Relaxed crystal structures

CuZrI6 (C2), relaxed in r2SCAN+rVV10:
{"group": "C2", "cell": {"a": 7.156, "b": 12.705, "c": 6.88, "beta": 100.8}, "sites": [["Cu", "2a", 0, 0, 0], ["Zr", "2b", 0, 0.1047, 0.5], ["I", "4c", 0.1979, 0.9314, 0.7514], ["I", "4c", 0.223, 0.2499, 0.7315], ["I", "4c", 0.2209, 0.5807, 0.7487]]}

ZrI3 (P63/mcm), relaxed in r2SCAN+rVV10:
{"group": "P6_3/mcm", "cell": {"a": 7.321, "c": 6.521}, "sites": [["Zr", "2b", 0, 0, 0], ["I", "6g", 0.3294, 0, 0.25]]}

CuZrF6 (P-1), relaxed in r2SCAN+rVV10:
{"group": "P-1", "cell": {"a": 5.535, "b": 5.712, "c": 5.477, "alpha": 55.21, "beta": 54.45, "gamma": 53.07}, "sites": [["Cu", "1a", 0, 0, 0], ["Zr", "1h", 0.5, 0.5, 0.5], ["F", "2i", 0.7528, 0.1177, 0.3733], ["F", "2i", 0.3795, 0.7651, 0.1047], ["F", "2i", 0.1082, 0.4111, 0.7416]]}

MoI3 (P-62m), relaxed in r2SCAN+rVV10:
{"group": "P-62m", "cell": {"a": 7.138, "c": 6.527}, "sites": [["Mo", "2e", 0, 0, 0.2352], ["I", "3f", 0.324, 0, 0], ["I", "3g", 0.6885, 0, 0.5]]}

CuMoI4 (Pmc21), relaxed in r2SCAN+rVV10:
{"group": "Pmc2_1", "cell": {"a": 8.208, "b": 7.121, "c": 6.654}, "sites": [["Mo", "2a", 0, -0.0015, 0], ["Cu", "2b", 0.5, 0.3718, 0.5994], ["I", "2a", 0, 0.3133, 0.2485], ["I", "4c", 0.2358, 0.8324, 0.2471], ["I", "2b", 0.5, 0.3037, 0.2347]]}

ZrMoI7 (C2/m), relaxed in r2SCAN+rVV10:
{"group": "C2/m", "cell": {"a": 6.802, "b": 29.971, "c": 7.07, "beta": 85.84}, "sites": [["Mo", "2a", 0, 0, 0], ["Mo", "2b", 0, 0.5, 0], ["Zr", "4h", 0, 0.2049, 0.5], ["I", "4i", 0.2272, 0, 0.3141], ["I", "8j", 0.2639, 0.0636, 0.8333], ["I", "8j", 0.8164, 0.2815, 0.7388], ["I", "8j", 0.8067, 0.1452, 0.7343]]}

CuMoI4 (Pmc21), relaxed in HSE06+D3:
{"group": "Pmc2_1", "cell": {"a": 8.153, "b": 7.007, "c": 6.569}, "sites": [["Mo", "2a", 0, -0.0009, 0], ["Cu", "2b", 0.5, 0.3888, 0.5844], ["I", "2a", 0, 0.3164, 0.2493], ["I", "4c", 0.2329, 0.8294, 0.2475], ["I", "2b", 0.5, 0.2858, 0.2259]]}

ZrWI7 (Cm), relaxed in r2SCAN+rVV10:
{"group": "Cm", "cell": {"a": 6.668, "b": 29.993, "c": 7.097, "beta": 94.32}, "sites": [["Zr", "4b", 0, 0.2043, 0], ["W", "2a", 0.0394, 0, 0.4999], ["W", "2a", 0.4731, 0, 0.4997], ["I", "2a", 0.231, 0, 0.1706], ["I", "2a", 0.779, 0, 0.7979], ["I", "4b", 0.1833, 0.2812, 0.2402], ["I", "4b", 0.1981, 0.144, 0.2308], ["I", "4b", 0.2426, 0.4392, 0.342], ["I", "4b", 0.2717, 0.0664, 0.675], ["I", "4b", 0.302, 0.3554, 0.7669], ["I", "4b", 0.3168, 0.2188, 0.7597]]}

ZrMoI7 (Cm), relaxed in r2SCAN+rVV10:
{"group": "Cm", "cell": {"a": 6.68, "b": 30.053, "c": 7.087, "beta": 94.27}, "sites": [["Zr", "4b", 0, 0.2044, 0], ["Mo", "2a", 0.0354, 0, 0.5004], ["Mo", "2a", 0.4734, 0, 0.5], ["I", "2a", 0.2296, 0, 0.1743], ["I", "2a", 0.7772, 0, 0.8027], ["I", "4b", 0.1831, 0.2811, 0.2402], ["I", "4b", 0.1974, 0.1444, 0.2316], ["I", "4b", 0.2407, 0.4385, 0.3401], ["I", "4b", 0.2697, 0.0659, 0.6731], ["I", "4b", 0.3028, 0.3551, 0.7664], ["I", "4b", 0.3171, 0.2188, 0.7597]]}
